Relaxed crystal structures

HF·H2O (P3), relaxed in r2SCAN+rVV10:
{"group": "P3", "cell": {"a": 5.72, "c": 4.056}, "sites": [["O", "3d", 0.283, -0.005, 0], ["F", "3d", 0.5484, 0.0013, 0.5281], ["H", "3d", 0.3736, -0.0001, 0.2089], ["H", "3d", 0.437, -0.0005, 0.7207], ["H", "3d", 0.2519, 0.148, 0.002]]}

H3OF (Cc), relaxed in r2SCAN+rVV10:
{"group": "Cc", "cell": {"a": 4.17, "b": 9.192, "c": 4.571, "beta": 89.79}, "sites": [["O", "4a", 0, 0.077, 0], ["F", "4a", 0.532, 0.2311, 0.0101], ["H", "4a", 0.1909, 0.1402, 0.0014], ["H", "4a", 0.7317, 0.1684, 0.0058], ["H", "4a", 0.006, 0.0212, 0.1853]]}

H5O2F (P21), relaxed in r2SCAN+rVV10:
{"group": "P2_1", "cell": {"a": 4.551, "b": 4.237, "c": 7.949, "beta": 106.17}, "sites": [["O", "2a", 0.0474, 0.2449, 0.1061], ["O", "2a", 0.6482, 0.25, 0.2935], ["F", "2a", 0.7249, 0.7834, 0.4746], ["H", "2a", 0.0164, 0.4329, 0.029], ["H", "2a", 0.2624, 0.2507, 0.1772], ["H", "2a", 0.8082, 0.2554, 0.2299], ["H", "2a", 0.6806, 0.4384, 0.3688], ["H", "2a", 0.695, 0.9829, 0.4014]]}

H5O2F (P21/m), relaxed in r2SCAN+rVV10:
{"group": "P2_1/m", "cell": {"a": 5.576, "b": 4.091, "c": 6.019, "beta": 119.16}, "sites": [["O", "2e", -0.017, 0.25, 0.0998], ["O", "2e", 0.5827, 0.25, 0.1969], ["F", "2e", 0.6361, 0.75, 0.4325], ["H", "2a", 0, 0, 0], ["H", "2e", 0.1391, 0.25, 0.2767], ["H", "2e", 0.7348, 0.25, 0.1488], ["H", "4f", 0.603, 0.4589, 0.3023]]}

H5O2F (C2/m), relaxed in r2SCAN+rVV10:
{"group": "C2/m", "cell": {"a": 10.659, "b": 3.858, "c": 6.014, "beta": 105.89}, "sites": [["O", "4i", 0.1809, 0, -0.0101], ["O", "4i", 0.0744, 0, 0.3319], ["F", "4i", 0.142, 0.5, 0.5682], ["H", "4e", 0.25, 0.25, 0], ["H", "4i", 0.1108, 0, -0.1532], ["H", "4i", 0.1221, 0, 0.2084], ["H", "8j", 0.1052, 0.2251, 0.4377]]}

H5O2F (C2), relaxed in r2SCAN+rVV10:
{"group": "C2", "cell": {"a": 10.85, "b": 4.103, "c": 6.181, "beta": 107.09}, "sites": [["O", "4c", 0.1701, 0, -0.0096], ["O", "4c", 0.0711, -0.0054, 0.3322], ["F", "4c", 0.1423, 0.5279, 0.5694], ["H", "4c", 0.2267, 0.191, -0.0051], ["H", "4c", 0.0971, 0.0135, -0.1469], ["H", "4c", 0.1166, -0.0008, 0.2132], ["H", "4c", 0.0981, 0.1945, 0.4224], ["H", "4c", 0.1118, 0.7288, 0.4688]]}

H5O2F (C2), relaxed in r2SCAN:
{"group": "C2", "cell": {"a": 10.985, "b": 4.159, "c": 6.3, "beta": 107.49}, "sites": [["O", "4c", 0.1712, -0.0015, -0.0071], ["O", "4c", 0.0704, 0, 0.3278], ["F", "4c", 0.1415, 0.5342, 0.5603], ["H", "4c", 0.2268, 0.1866, -0.0037], ["H", "4c", 0.0986, 0.0128, -0.1418], ["H", "4c", 0.116, 0.0034, 0.213], ["H", "4c", 0.0969, 0.1972, 0.4158], ["H", "4c", 0.1115, 0.7319, 0.4639]]}

H5O2F (P21), relaxed in r2SCAN+rVV10:
{"group": "P2_1", "cell": {"a": 4.554, "b": 6.208, "c": 4.575, "beta": 90.47}, "sites": [["O", "2a", 0.755, 0.0515, 0.1635], ["O", "2a", 0.7596, 0.4813, 0.1372], ["F", "2a", 0.7378, 0.7885, 0.5475], ["H", "2a", 0.7544, 0.2081, 0.2046], ["H", "2a", 0.9382, 0.0255, 0.0506], ["H", "2a", 0.5727, 0.5091, 0.0347], ["H", "2a", 0.7562, 0.5744, 0.3096], ["H", "2a", 0.7455, 0.9089, 0.3971]]}

H5O2F (P21212), relaxed in r2SCAN+rVV10:
{"group": "P2_12_12", "cell": {"a": 4.616, "b": 5.707, "c": 4.392}, "sites": [["O", "4c", 0.0007, 0.2907, 0.156], ["F", "2a", 0, 0, 0.5519], ["H", "2b", 0, 0.5, 0.1938], ["H", "4c", -0.0012, 0.178, 0.3467], ["H", "4c", 0.1816, 0.2565, 0.044]]}

H5O2F (P21), relaxed in r2SCAN:
{"group": "P2_1", "cell": {"a": 4.545, "b": 6.255, "c": 4.823, "beta": 90.08}, "sites": [["O", "2a", 0.756, 0.0515, 0.1569], ["O", "2a", 0.7564, 0.4808, 0.1351], ["F", "2a", 0.7425, 0.7908, 0.5261], ["H", "2a", 0.7545, 0.2064, 0.1968], ["H", "2a", 0.939, 0.0266, 0.0487], ["H", "2a", 0.5701, 0.5087, 0.038], ["H", "2a", 0.7531, 0.5725, 0.2988], ["H", "2a", 0.7487, 0.9084, 0.3834]]}

H5O2F (P21212), relaxed in r2SCAN:
{"group": "P2_12_12", "cell": {"a": 4.642, "b": 5.726, "c": 4.504}, "sites": [["O", "4c", 0.0034, 0.2913, 0.1544], ["F", "2a", 0, 0, 0.5383], ["H", "2b", 0, 0.5, 0.191], ["H", "4c", 0.0007, 0.178, 0.3399], ["H", "4c", 0.1837, 0.2583, 0.0464]]}
